Relaxed crystal structures

CuSe (Cmcm), relaxed in r2SCAN+rVV10:
{"group": "Cmcm", "cell": {"a": 3.903, "b": 6.985, "c": 17.013}, "sites": [["Cu", "4c", 0, 0.0737, 0.25], ["Cu", "8f", 0, 0.1506, 0.6118], ["Se", "4c", 0, 0.7475, 0.25], ["Se", "8f", 0, 0.4833, 0.5703]]}

CuSe2 (Pa-3), relaxed in r2SCAN+rVV10:
{"group": "Pa-3", "cell": {"a": 6.098}, "sites": [["Cu", "4a", 0, 0, 0], ["Se", "8c", 0.3894, 0.3894, 0.3894]]}

CuSe (Cmcm), relaxed in PBEsol:
{"group": "Cmcm", "cell": {"a": 3.872, "b": 7.001, "c": 16.845}, "sites": [["Cu", "4c", 0, 0.0558, 0.25], ["Cu", "8f", 0, 0.151, 0.613], ["Se", "4c", 0, 0.7314, 0.25], ["Se", "8f", 0, 0.4822, 0.5713]]}

CuSn (P63/mmc), relaxed in r2SCAN+rVV10:
{"group": "P6_3/mmc", "cell": {"a": 4.115, "c": 4.994}, "sites": [["Cu", "2a", 0, 0, 0], ["Sn", "2c", "1/3", "2/3", 0.25]]}

Cu6Sn5 (C2/c), relaxed in r2SCAN+rVV10:
{"group": "C2/c", "cell": {"a": 10.932, "b": 7.24, "c": 9.783, "beta": 98.59}, "sites": [["Cu", "4a", 0, 0, 0], ["Cu", "4e", 0, 0.1611, 0.25], ["Cu", "8f", 0.1014, 0.4744, 0.2034], ["Cu", "8f", 0.1937, 0.0044, 0.8912], ["Sn", "4e", 0, 0.8006, 0.25], ["Sn", "8f", 0.1081, 0.3374, 0.4708], ["Sn", "8f", 0.2138, 0.1555, 0.1428]]}

Cu5Sn4 (C2), relaxed in r2SCAN+rVV10:
{"group": "C2", "cell": {"a": 12.626, "b": 7.284, "c": 10.112, "beta": 90.5}, "sites": [["Cu", "2a", 0, 0, 0], ["Cu", "4c", 0.0071, 0.3185, 0.8745], ["Cu", "4c", 0.0079, 0.3348, 0.6234], ["Cu", "4c", 0.1604, 0.8608, 0.8746], ["Cu", "4c", 0.1661, 0.8396, 0.1258], ["Cu", "4c", 0.1677, 0.8546, 0.6235], ["Cu", "4c", 0.1699, 0.1765, 0.7488], ["Cu", "4c", 0.174, 0.8326, 0.3768], ["Sn", "2a", 0, 0.6435, 0], ["Sn", "2b", 0, 0.6702, 0.5], ["Sn", "4c", 0.0095, 0.9915, 0.2689], ["Sn", "4c", 0.1512, 0.498, 0.249], ["Sn", "4c", 0.1643, 0.5337, 0.7514], ["Sn", "4c", 0.1684, 0.176, 0.48], ["Sn", "4c", 0.1788, 0.1851, 0.0188]]}

Cu10Sn3 (P63/m), relaxed in r2SCAN+rVV10:
{"group": "P6_3/m", "cell": {"a": 7.24, "c": 7.834}, "sites": [["Cu", "2b", 0, 0, 0], ["Cu", "2c", "1/3", "2/3", 0.25], ["Cu", "4f", "1/3", "2/3", 0.5772], ["Cu", "12i", 0.0276, 0.3574, 0.0837], ["Sn", "6h", 0.3166, 0.294, 0.25]]}

Cu3Sn (P63/mmc), relaxed in r2SCAN+rVV10:
{"group": "P6_3/mmc", "cell": {"a": 5.481, "c": 4.257}, "sites": [["Cu", "6h", 0.8442, 0.6884, 0.25], ["Sn", "2c", "1/3", "2/3", 0.25]]}
